Relaxed structures: amorphous SiO2/HfO2 with an oxide layer of 75% Bi and 25% Sn

Each slab has the added oxide between SiO2 below and HfO2 above. Learned potentials melted, quenched and relaxed it. DFT then relaxed only its middle, for up to 12 steps.

A slab (Bi6Hf24O109Si24Sn2), relaxed in r2SCAN:
165
Lattice="10.5 0 0 0 10.5 0 0 0 30" pbc="T T F"
O 3.967 4.629 5.352
O 3.258 1.998 5.588
O 1.226 3.705 5.644
O 4.621 7.228 5.685
Si 2.859 3.557 5.947
O 6.643 5.344 6.015
Si 5.016 5.669 6.099
O 6.356 9.007 6.35
O 9.648 1.973 6.416
O 9.304 4.615 6.395
O 3.869 9.921 6.404
O 8.404 7.239 6.453
Si 10.417 3.417 6.626
Si 4.815 8.59 6.619
O 8.76 9.915 6.577
Si 3.644 0.997 6.834
Si 8.084 5.656 6.78
Si 7.81 8.662 6.982
Si 8.967 0.831 7.364
O 5.014 1.647 7.423
O 2.965 3.715 7.559
O 4.716 5.544 7.677
O 7.546 1.38 7.923
O 2.458 1.23 7.976
O 0.539 3.223 8.145
O 4.599 8.04 8.148
O 2.336 6.853 8.332
O 8.011 5.58 8.409
Si 2.073 2.758 8.511
Si 6.07 1.26 8.57
Si 3.93 6.607 8.575
O 7.625 8.585 8.615
O 9.85 0.458 8.659
O 5.637 10.237 8.938
O 10.43 6.488 9.132
O 0.984 8.976 9.224
Si 1.224 7.396 9.373
Si 8.992 5.974 9.69
Si 6.503 9.106 9.737
Si 0.194 10.228 9.813
O 5.965 2.194 9.857
O 2.569 3.189 9.968
O 4.042 6.13 10.106
O 1.092 0.907 10.483
O 9.175 4.578 10.503
O 8.532 7.164 10.738
O 5.645 8.155 10.741
O 7.532 9.733 10.826
O 1.733 7.184 10.888
O 9.949 9.526 11.068
Si 5.946 2.505 11.434
Si 3.067 6.436 11.381
Si 8.628 8.649 11.421
Si 3.042 3.549 11.47
O 4.636 3.424 11.687
O 7.394 3.116 11.811
Si 8.921 3.682 11.826
Si 0.915 1.577 11.95
O 9.963 2.369 11.949
O 2.623 5.013 11.981
O 5.739 1.188 12.333
O 2.109 2.578 12.355
O 3.816 7.343 12.446
Si 5.354 7.897 12.376
O 8.466 8.691 13.023
O 1.087 0.399 13.053
O 9.13 4.578 13.132
O 6.304 6.874 13.127
O 5.235 9.327 13.153
Bi 8.491 0.232 13.614
Si 5.169 0.364 13.615
O 3.67 0.888 13.985
Si 2.064 0.423 14.39
O 6.392 0.502 14.748
Bi 10.007 3.995 14.939
O 9.697 10.16 15.101
Bi 7.103 6.857 15.265
O 2.359 9.621 15.259
O 1.308 1.545 15.37
O 8.793 5.499 15.743
O 8.618 2.296 15.895
O 1.02 5.577 15.896
O 5.606 5.712 16.254
Bi 2.991 6.765 16.414
O 5.449 2.751 16.494
Hf 10.074 0.902 16.579
Sn 6.792 1.298 16.733
O 8.662 7.901 16.787
Bi 3.261 0.626 16.953
Sn 10.17 6.626 16.963
O 1.391 7.757 17.324
O 8.322 0.069 17.356
O 5.436 10.376 17.426
O 3.329 4.96 17.603
O 1.041 0.16 17.714
Hf 5.321 4.357 17.662
O 9.972 5.104 18.409
O 9.989 2.281 18.495
Bi 1.67 3.742 18.472
O 7.098 4.985 18.479
O 3.75 7.497 18.511
O 3.319 2.265 18.59
O 6.96 2.341 18.587
Hf 8.362 8.866 18.636
O 6.647 7.659 18.669
O 10.103 7.635 18.839
O 3.205 9.96 18.79
Hf 8.529 3.69 19.044
Hf 1.22 9.095 19.077
Hf 5.136 9.081 19.094
O 7.031 10.007 19.623
O 9.84 9.96 19.585
O 4.966 5.22 19.817
O 1.655 5.295 19.982
Hf 6.778 6.293 20.169
Hf 3.409 6.407 20.164
Hf 3.249 1.143 20.288
Hf 10.39 1.24 20.274
Hf 6.533 1.297 20.328
Hf 10.225 6.278 20.294
O 4.887 10.493 20.542
O 1.54 0.035 20.558
O 1.476 2.558 20.618
O 8.559 5.031 20.579
O 8.502 2.286 20.695
O 8.444 7.616 20.663
O 1.52 7.729 20.66
O 5.037 7.693 20.75
O 4.956 2.472 20.771
O 3.25 1.307 22.372
O 6.747 1.309 22.371
O 10.246 1.307 22.368
O 3.25 6.557 22.371
O 6.743 6.558 22.373
O 10.248 6.556 22.368
O 3.251 3.834 22.564
O 6.745 3.835 22.565
O 10.25 3.832 22.563
O 3.251 9.084 22.564
O 6.746 9.086 22.562
O 10.248 9.084 22.563
Hf 1.498 7.97 22.85
Hf 1.5 2.718 22.851
Hf 4.998 2.717 22.855
Hf 8.497 2.718 22.852
Hf 4.999 7.967 22.854
Hf 8.497 7.969 22.852
Hf 3.251 0.053 23.955
Hf 6.749 0.054 23.955
Hf 10.249 0.057 23.952
Hf 3.25 5.304 23.954
Hf 6.747 5.303 23.956
Hf 10.25 5.304 23.951
O 1.495 1.349 24.325
O 5.002 1.348 24.331
O 8.501 1.348 24.327
O 1.496 6.598 24.321
O 4.998 6.597 24.329
O 8.5 6.595 24.322
O 1.501 4.156 24.378
O 4.997 4.154 24.386
O 8.498 4.154 24.378
O 1.501 9.408 24.376
O 4.999 9.405 24.382
O 8.498 9.406 24.378

A slab (Bi6Hf24O109Si24Sn2), relaxed in r2SCAN:
165
Lattice="10.5 0 0 0 10.5 0 0 0 30" pbc="T T F"
O 2.502 4.258 5.31
O 5.231 5.897 5.532
O 10.445 3.09 5.729
Si 3.899 4.96 5.96
O 7.493 2.953 6.154
O 7.966 6.501 6.189
Si 1.437 3.488 6.323
O 4.702 3.563 6.287
Si 9.06 3.06 6.669
Si 6.396 6.218 6.676
O 0.376 6.528 6.702
O 3.147 6.063 6.933
O 2.119 2.193 6.987
Si 6.14 3.351 7.037
Si 9.309 6.097 7.072
O 9.16 4.525 7.314
O 5.918 7.503 7.532
O 6.425 4.864 7.614
Si 1.668 5.991 7.623
O 9.197 1.808 7.702
O 1.319 4.409 7.683
O 5.834 2.175 8.106
O 5.696 10.062 8.271
O 3.481 0.656 8.352
Si 2.323 1.757 8.54
O 9.209 6.753 8.52
Si 6.169 8.598 8.692
Si 5.029 0.92 8.771
O 7.749 8.847 8.883
O 0.892 1.212 9.062
O 1.892 6.64 9.102
Si 9.854 1.72 9.185
O 9.979 3.26 9.61
Si 8.811 7.863 9.619
O 2.915 2.769 9.666
O 5.643 7.83 10.051
O 9.957 8.824 10.233
O 9.175 0.794 10.331
O 5.008 1.347 10.388
O 10.458 5.726 10.637
Si 1.463 6.488 10.691
Si 9.914 4.249 10.86
O 8.033 7.24 10.908
Si 3.771 2.303 10.959
O 2.432 5.195 11.07
Si 9.867 10.088 11.236
O 8.359 4.138 11.272
Si 6.473 7.113 11.277
O 1.58 7.663 11.675
O 4.277 3.601 11.775
O 6.311 5.548 11.769
O 0.758 0.068 11.874
O 2.971 1.378 12.007
O 0.266 3.532 12.035
Si 3.318 4.83 12.313
Si 7.303 4.428 12.431
O 8.81 9.907 12.49
O 5.933 7.929 12.575
Bi 6.569 0.98 12.842
Si 1.807 0.699 12.907
O 6.609 3.056 12.975
O 4.021 6.07 13.033
Si 0.941 3.498 13.465
O 2.432 4.122 13.516
Si 4.935 7.254 13.665
O 1.035 1.906 13.79
O 8.104 4.963 13.752
Si 8.838 9.759 14.147
O 2.395 10.38 14.141
O 5.13 0.98 14.378
O 4.054 8.385 14.363
O 7.962 8.478 14.528
O 7.93 0.644 14.571
O 0.076 4.271 14.577
O 10.329 9.74 14.689
O 5.685 6.469 14.889
Si 9.017 4.492 15.004
Bi 4.466 2.835 15.373
Sn 3.984 10.024 15.495
O 8.578 3.2 15.828
Bi 0.943 0.497 15.986
O 9.069 5.794 15.978
O 3.326 1.38 16.226
Bi 7.398 7.361 16.189
Bi 3.947 6.505 16.485
Bi 0.483 6.852 16.547
Sn 7.76 1.557 16.592
O 5.521 9.297 16.66
O 2.365 9.388 16.674
O 6 2.466 16.8
O 2.67 4.768 16.858
O 9.324 0.476 16.997
O 9.466 8.163 17.064
O 5.361 5.28 17.287
O 7.315 0.175 18.337
O 0.357 5.351 18.322
O 1.163 7.714 18.416
O 7.822 2.709 18.501
O 4.091 7.851 18.523
Hf 9.14 9.538 18.545
O 4.036 0.073 18.605
O 0.551 2.751 18.552
Hf 2.206 3.993 18.632
Hf 6.019 3.97 18.593
O 7.74 5.259 18.584
O 0.617 10.327 18.619
O 4.064 3.089 18.698
O 7.427 8.14 18.654
Hf 2.385 9.349 18.844
Hf 5.708 9.399 18.759
Hf 9.364 4.1 19.003
O 2.478 5.543 19.899
O 5.723 5.535 20.025
Hf 0.579 1.369 20.097
Hf 7.51 1.42 20.13
Hf 4.044 1.519 20.081
Hf 0.602 6.723 20.065
Hf 7.597 6.697 20.056
O 9.226 0.332 20.202
Hf 4.135 6.726 20.195
O 5.804 0.319 20.341
O 9.458 8.075 20.308
O 2.333 0.332 20.36
O 9.401 5.54 20.436
O 2.271 2.831 20.526
O 5.948 2.869 20.467
O 9.357 2.843 20.59
O 2.355 8.082 20.584
O 5.778 8.084 20.56
O 0.595 1.707 22.201
O 4.092 1.707 22.202
O 7.594 1.709 22.201
O 0.596 6.957 22.203
O 4.094 6.957 22.205
O 7.597 6.958 22.204
O 0.601 4.234 22.398
O 4.099 4.233 22.398
O 7.6 4.235 22.395
O 0.599 9.483 22.398
O 4.098 9.483 22.398
O 7.599 9.484 22.395
Hf 2.349 3.119 22.688
Hf 5.849 3.12 22.685
Hf 9.349 3.121 22.686
Hf 2.348 8.369 22.689
Hf 5.848 8.371 22.687
Hf 9.348 8.37 22.688
Hf 0.599 0.456 23.786
Hf 4.099 0.456 23.786
Hf 7.6 0.456 23.784
Hf 0.601 5.705 23.788
Hf 4.101 5.703 23.788
Hf 7.601 5.705 23.787
O 2.345 1.748 24.161
O 5.846 1.75 24.157
O 9.346 1.75 24.157
O 2.352 4.557 24.213
O 5.852 4.558 24.212
O 9.35 4.558 24.211
O 2.346 6.998 24.163
O 5.847 6.999 24.159
O 9.349 7 24.161
O 2.35 9.807 24.212
O 5.851 9.808 24.211
O 9.349 9.808 24.211

A slab (Bi6Hf24O109Si24Sn2), relaxed in r2SCAN:
165
Lattice="10.5 0 0 0 10.5 0 0 0 29" pbc="T T F"
O 4.016 4.548 5.084
O 1.372 5.433 5.204
O 9.2 5.596 5.156
O 5.059 8.904 5.165
O 6.581 5.103 5.29
O 3.246 7.139 5.264
O 7.426 7.683 5.33
O 5.934 2.507 5.448
O 7.062 10.428 5.402
O 2.529 9.743 5.543
O 8.515 2.015 5.551
O 0.161 3.307 5.724
Si 2.9 5.617 5.672
Si 7.759 6.128 5.739
Si 5.436 4.038 5.756
Si 3.629 8.592 5.836
Si 6.535 8.962 5.831
O 0.315 0.647 5.854
Si 0.003 4.905 5.877
Si 7.073 1.446 5.982
Si 9.963 1.967 6.254
Si 1.467 10.311 6.627
O 2.956 5.472 7.297
O 7.894 6.068 7.35
O 0.84 8.974 7.346
O 5.168 4.098 7.371
O 10.377 5.223 7.476
O 3.792 8.636 7.472
O 6.391 8.9 7.47
O 7.075 1.338 7.6
O 2.117 0.875 7.701
O 5.305 6.587 7.83
O 9.82 1.981 7.874
Si 4.356 5.309 8.095
O 4.625 1.343 8.18
Si 5.158 8.145 8.213
Si 9.157 5.873 8.329
Si 3.181 1.233 8.834
Si 6.084 1.632 8.848
O 9.647 7.384 8.77
Si 0.13 8.695 8.827
O 9.867 10.12 9.14
Si 9.946 1.237 9.325
O 2.889 2.695 9.445
O 6.454 3.107 9.416
O 8.589 4.909 9.531
O 3.967 5.169 9.636
O 5.162 8.609 9.724
O 3.37 0.094 9.993
O 1.137 8.398 10.081
O 5.999 0.598 10.155
O 0.771 1.635 10.194
Si 7.265 4.248 10.241
O 8.786 1.789 10.311
Si 4.809 10.004 10.46
Si 1.823 2.798 10.662
O 6.282 5.46 10.66
O 1.359 4.305 10.925
Si 4.701 5.465 11.034
O 4.379 6.917 11.58
O 7.594 3.581 11.679
Si 0.972 8.147 11.701
Si 8.688 2.397 11.84
O 2.599 2.292 12.029
O 0.365 6.683 12.013
O 4.724 9.538 12.012
O 4.285 4.36 12.132
O 10.002 3.131 12.421
O 10.495 9.215 12.383
O 2.419 8.247 12.492
Si 4.029 8.127 12.597
Sn 0.501 4.838 12.662
O 8.251 1.204 12.816
Si 3.374 3.335 13.022
Bi 0.286 0.519 13.55
Bi 7.022 7.613 13.557
Bi 6.251 0.909 13.688
O 2.156 4.156 13.809
O 4.768 7.836 13.981
O 4.331 2.67 14.1
O 2.243 10.457 14.22
O 0.027 5.459 14.567
O 7.118 9.595 14.57
O 7.056 2.623 14.832
O 7.057 5.804 14.756
O 8.783 7.661 14.837
O 10.353 2.634 15.17
Bi 0.839 7.573 15.167
O 10.09 10.036 15.284
Bi 5.714 4.149 15.449
O 4.839 0.428 15.616
Hf 1.28 4.059 15.878
Hf 2.854 0.346 15.954
Hf 8.743 2.617 16.245
Hf 8.467 9.348 16.166
O 1.914 6.092 16.281
Hf 8.524 6.087 16.283
O 7.784 0.83 16.544
O 2.111 2.089 16.599
O 7.547 4.294 16.794
O 10.124 7.469 16.838
O 10.072 4.423 16.927
O 7.415 7.633 16.991
O 2.42 9.217 17.036
Hf 5.806 0.826 17.245
O 5.685 2.812 17.444
O 2.64 4.166 17.562
O 6.331 9.662 18.002
O 9.553 2.18 18.141
O 9.487 9.634 18.079
O 3.884 0.731 18.214
O 5.571 5.96 18.41
O 8.648 5.949 18.524
Bi 2.644 6.034 18.486
Hf 2.71 2.471 18.655
Hf 6.324 7.854 18.748
Hf 9.852 7.606 18.84
Hf 6.183 4.177 18.891
Hf 9.801 4.291 18.97
Hf 2.787 9.593 18.963
O 1.484 0.752 19.133
O 0.626 5.955 19.066
Sn 10.04 0.601 19.217
O 1.042 3.291 19.547
O 4.415 3.338 19.54
O 4.403 8.455 19.465
O 1.086 8.557 19.53
O 7.96 3.501 19.568
O 8.054 8.229 19.643
O 2.769 4.689 21.149
O 6.271 4.69 21.148
O 9.769 4.689 21.148
O 2.768 9.941 21.161
O 6.271 9.94 21.159
O 9.768 9.94 21.163
O 2.769 2.16 21.348
O 6.267 2.161 21.349
O 9.768 2.161 21.35
O 2.769 7.415 21.353
O 6.268 7.413 21.352
O 9.769 7.414 21.354
Hf 1.019 3.275 21.63
Hf 4.518 3.274 21.632
Hf 8.017 3.276 21.631
Hf 1.019 8.528 21.645
Hf 4.52 8.527 21.643
Hf 8.019 8.527 21.644
Hf 2.768 0.691 22.743
Hf 6.268 0.689 22.742
Hf 9.767 0.693 22.744
Hf 2.768 5.936 22.735
Hf 6.268 5.936 22.735
Hf 9.768 5.935 22.735
O 1.018 4.64 23.105
O 4.52 4.64 23.105
O 8.021 4.641 23.105
O 1.02 9.895 23.12
O 4.523 9.892 23.117
O 8.017 9.894 23.119
O 1.019 1.837 23.16
O 4.517 1.835 23.163
O 8.016 1.837 23.161
O 1.019 7.081 23.164
O 4.517 7.08 23.165
O 8.016 7.081 23.164

A slab (Bi6Hf24O109Si24Sn2), relaxed in r2SCAN:
165
Lattice="10.5 0 0 0 10.5 0 0 0 30" pbc="T T F"
O 4.233 2.712 5.442
O 6.726 3.791 5.372
O 1.91 1.123 5.832
O 9.252 4.657 5.868
O 4.84 5.424 6.036
Si 5.255 3.833 6.057
O 0.233 6.815 6.185
O 0.331 9.541 6.207
Si 3.357 1.663 6.358
Si 7.985 3.82 6.4
O 4.16 0.255 6.586
O 8.288 2.269 6.719
O 8.543 8.26 6.661
Si 10.364 5.351 6.824
Si 10.164 8.204 6.82
Si 1.011 0.326 6.933
O 1.026 4.237 6.967
O 6.202 9.382 7.06
O 4.175 7.852 7.192
Si 4.406 6.244 7.402
Si 4.647 9.438 7.439
O 10.489 1.35 7.638
O 2.946 2.609 7.639
O 5.408 3.419 7.654
Si 7.622 9.087 7.714
O 7.623 4.59 7.79
O 3.037 5.492 7.793
Si 8.918 1.454 7.957
Si 2.288 4.052 7.968
O 8.337 10.475 8.05
O 1.908 10.267 8.157
O 9.9 5.67 8.356
O 10.433 8.205 8.434
Si 6.268 4.406 8.643
O 5.475 5.844 8.61
O 4.267 9.809 8.98
O 7.386 8.302 9.099
O 8.599 2.178 9.354
Si 10.288 6.881 9.362
Si 2.767 10.144 9.518
O 1.996 4.022 9.586
O 6.594 3.675 10.04
O 1.144 6.463 10.129
O 2.676 1.013 10.378
O 9.2 7.198 10.538
O 2.287 8.967 10.525
Si 7.67 2.582 10.596
Si 7.646 7.745 10.566
Si 1.576 5.041 10.775
O 6.726 6.556 11.048
O 6.856 1.262 11.123
O 7.43 9.072 11.517
O 0.289 4.464 11.559
O 8.681 3.011 11.76
Si 2.174 1.312 11.901
O 0.655 1.894 11.917
O 2.692 5.352 11.924
Si 1.921 8.898 12.111
Si 6.933 10.466 12.148
Si 10.193 3.167 12.312
O 0.342 8.605 12.316
O 3.196 2.352 12.591
O 6.046 3.817 12.645
O 2.185 10.393 12.713
O 5.407 0.097 12.805
O 2.831 7.789 12.895
Sn 5.087 2.198 13.025
Bi 6.353 5.9 13.069
Si 2.521 6.231 13.301
O 7.799 0.218 13.466
Sn 9.893 7.37 13.516
O 8.464 6.074 13.569
O 10.101 3.238 13.909
O 0.99 6.194 13.867
O 3.518 5.592 14.415
Bi 9.738 0.223 14.731
O 5.577 1.803 14.849
O 6.267 8.338 14.833
O 9.552 8.641 14.966
Hf 6.154 10.325 15.061
O 5.995 5.301 15.4
Bi 0.158 4.318 15.628
Si 4.402 5.294 15.81
O 7.873 0.553 16.006
O 1.448 2.76 16.052
O 0.57 0.274 16.513
Bi 7.066 2.59 16.576
O 4.069 3.936 16.585
Bi 6.481 7.239 16.595
O 9.111 3.397 16.688
O 4.319 6.694 16.702
O 5.048 10.27 16.652
Si 1.304 1.576 17.121
O 2.691 1.323 17.957
O 0.346 2.034 18.422
O 8.096 8.372 18.41
O 5.289 1.811 18.507
O 7.953 1.935 18.453
O 0.116 5.181 18.549
O 5.494 8.438 18.474
O 2.973 8.673 18.52
Bi 9.323 10.224 18.526
Hf 4.213 10.321 18.514
Hf 4.113 3.576 18.642
O 2.844 5.244 18.569
O 5.409 5.175 18.619
O 8.102 5.218 18.571
O 0.179 8.409 18.653
Hf 9.285 3.528 18.905
Hf 4.001 6.907 18.893
Hf 9.348 6.842 19.07
Hf 1.502 1.61 20.142
Hf 6.644 1.692 20.075
O 2.627 3.278 20.055
Hf 1.483 5.136 20.078
Hf 6.737 8.633 20.081
Hf 1.57 8.731 20.07
O 7.801 10.407 20.127
O 2.677 0.008 20.189
Hf 6.716 5.152 20.152
O 7.862 3.427 20.401
O 2.56 6.942 20.362
O 5.316 10.365 20.357
O 5.306 3.433 20.515
O 7.867 6.913 20.473
O 0.117 10.452 20.451
O 0.078 3.422 20.551
O 0.072 6.78 20.625
O 5.293 6.91 20.551
O 1.208 1.66 22.207
O 6.457 1.663 22.207
O 1.205 5.15 22.209
O 6.456 5.153 22.209
O 1.204 8.651 22.205
O 6.453 8.656 22.203
O 3.93 1.653 22.407
O 9.178 1.654 22.401
O 3.928 5.151 22.408
O 9.178 5.153 22.405
O 3.925 8.649 22.401
O 9.177 8.654 22.395
Hf 5.044 3.403 22.695
Hf 10.294 3.403 22.691
Hf 5.039 6.901 22.691
Hf 10.29 6.903 22.688
Hf 5.039 10.401 22.689
Hf 10.291 10.404 22.687
Hf 2.455 1.65 23.794
Hf 7.706 1.652 23.791
Hf 2.454 5.148 23.796
Hf 7.705 5.153 23.794
Hf 2.453 8.647 23.792
Hf 7.705 8.653 23.787
O 1.161 3.403 24.169
O 3.603 3.398 24.221
O 6.412 3.406 24.17
O 8.853 3.401 24.215
O 1.157 6.9 24.164
O 3.598 6.9 24.219
O 6.409 6.907 24.162
O 8.85 6.906 24.213
O 1.157 10.404 24.161
O 3.598 10.395 24.214
O 6.408 10.406 24.16
O 8.85 10.401 24.212

A slab (Bi6Hf24O109Si24Sn2), relaxed in r2SCAN:
165
Lattice="10.5 0 0 0 10.5 0 0 0 30" pbc="T T F"
O 2.177 1.953 5.152
O 4.917 3.121 5.414
O 10.025 1.533 5.57
O 7.594 2.522 5.666
O 1.139 9.95 5.672
O 7.888 10.375 5.799
Si 1.027 1.058 5.93
Si 3.613 2.255 5.925
O 4.228 0.771 6.099
Si 8.544 1.323 6.215
O 7.317 7.693 6.196
Si 6.32 3.353 6.251
O 6.665 4.953 6.258
O 0.892 7.412 6.41
O 9.104 5.886 6.531
O 3.289 8.769 6.55
Si 1.653 8.799 6.719
O 0.946 4.78 6.753
Si 7.544 6.204 6.838
Si 7.343 9.203 6.799
Si 0.102 6.146 7.06
Si 4.272 9.977 7.068
O 3.107 3.1 7.225
O 5.803 9.532 7.191
O 1.308 1.248 7.535
O 6.145 2.661 7.729
Si 2.081 4.221 7.76
O 8.712 1.345 7.859
O 3.034 5.487 8.116
O 8.376 9.32 8.079
O 1.35 9.315 8.26
O 7.179 6.339 8.417
O 3.615 0.023 8.453
Si 2.012 0.276 8.647
O 10.498 6.438 8.64
Si 8.544 0.18 8.983
O 1.421 3.866 9.198
Si 5.867 2.901 9.336
O 5.128 4.323 9.304
Si 4.041 5.486 9.376
O 4.797 6.896 9.395
Si 6.386 6.955 9.72
O 9.775 10.159 9.944
O 7.31 0.429 9.954
O 1.58 1.02 10.002
O 7.246 3.044 10.146
Si 9.99 6.13 10.126
O 6.615 8.5 10.094
O 4.938 1.825 10.16
O 8.985 4.889 10.174
O 9.807 2.386 10.47
Si 1.746 4.493 10.675
O 3.19 5.191 10.728
O 9.361 7.508 10.664
Si 8.628 3.455 10.846
Si 6.964 9.752 11.034
Si 0.727 1.88 11.089
O 0.724 5.684 11.087
O 6.686 6.125 11.069
Si 9.676 9.042 11.117
Si 4.671 1.009 11.558
O 1.591 3.196 11.617
O 3.291 0.194 11.662
O 8.293 9.425 11.93
O 5.797 10.378 11.907
O 0.485 8.881 12.053
O 0.502 1.046 12.444
O 8.527 3.482 12.45
Si 6.206 6.026 12.617
O 5.329 4.634 12.681
O 4.766 2.055 12.79
Bi 1.876 10.143 13.086
O 5.322 7.267 13.158
Si 5.165 3.351 13.634
O 7.487 5.873 13.612
Bi 9.886 7.379 13.985
Hf 8.422 4.128 14.299
O 10.142 5.275 14.336
O 1.456 7.743 14.384
O 6.505 3.207 14.576
O 4.129 3.55 14.864
Bi 1.916 4.85 14.92
Bi 5.502 7.298 15.336
O 9.087 2.795 15.607
O 6.889 8.978 15.636
O 4.041 8.844 15.832
O 1.52 3.204 16.028
O 9.838 8.448 15.967
O 7.125 5.247 16.282
Bi 5.3 0.049 16.36
Hf 5.542 3.887 16.438
O 3.993 5.664 16.548
O 1.023 6.042 16.514
Bi 1.68 8.151 16.457
Sn 8.265 8.854 17.123
O 7.81 0.377 17.403
Hf 8.798 2.259 17.44
O 3.435 0.758 17.47
O 6.857 2.854 17.492
Hf 2.164 2.334 17.672
O 0.301 1.321 17.775
O 4.062 3.356 17.768
O 6.892 7.577 18.033
O 9.189 4.238 18.223
Sn 7.608 5.598 18.203
O 9.322 6.903 18.307
Hf 0.356 5.45 18.384
O 5.557 9.89 18.368
Hf 3.602 5.212 18.465
O 2.138 6.841 18.541
O 1.816 4.136 18.699
O 5.622 5.524 18.764
O 9.207 9.46 18.908
O 2.053 9.602 19.105
Hf 3.872 0.164 19.438
Hf 0.351 0.195 19.513
Hf 7.234 0.218 19.52
O 8.934 1.559 19.631
O 2.145 1.6 19.682
O 5.595 1.408 19.837
Hf 5.746 7.396 19.984
Hf 9.155 7.748 20.214
O 4.138 8.7 20.219
O 0.278 6.077 20.32
O 7.569 6.108 20.276
Hf 2.217 7.846 20.256
O 3.81 6.142 20.357
O 7.228 8.792 20.408
O 0.359 8.713 20.641
O 0.354 3.395 21.239
O 3.875 3.415 21.196
O 7.352 3.422 21.224
O 0.319 0.874 21.443
O 3.763 0.811 21.464
O 7.412 0.872 21.505
Hf 9.09 2.41 21.646
Hf 2.122 2.421 21.651
Hf 5.621 2.406 21.661
O 2.103 6.843 22.073
O 5.605 6.842 22.067
O 9.117 6.839 22.072
Hf 0.375 5.306 22.271
Hf 3.875 5.309 22.27
Hf 7.38 5.306 22.27
O 2.108 9.414 22.75
O 5.613 9.415 22.738
O 2.124 4.32 22.768
O 5.625 4.323 22.767
O 9.123 4.316 22.777
O 9.108 9.409 22.752
Hf 0.354 0.012 23.297
Hf 3.855 0.014 23.287
Hf 7.356 0.014 23.298
O 5.612 1.35 23.454
O 9.115 1.346 23.47
O 2.114 1.35 23.452
Hf 2.111 7.745 23.878
Hf 9.114 7.742 23.88
Hf 5.612 7.75 23.873
O 0.365 6.491 24.017
O 3.864 6.495 24.011
O 7.365 6.497 24.008
O 0.36 8.932 24.598
O 3.867 8.937 24.59
O 7.354 8.935 24.598
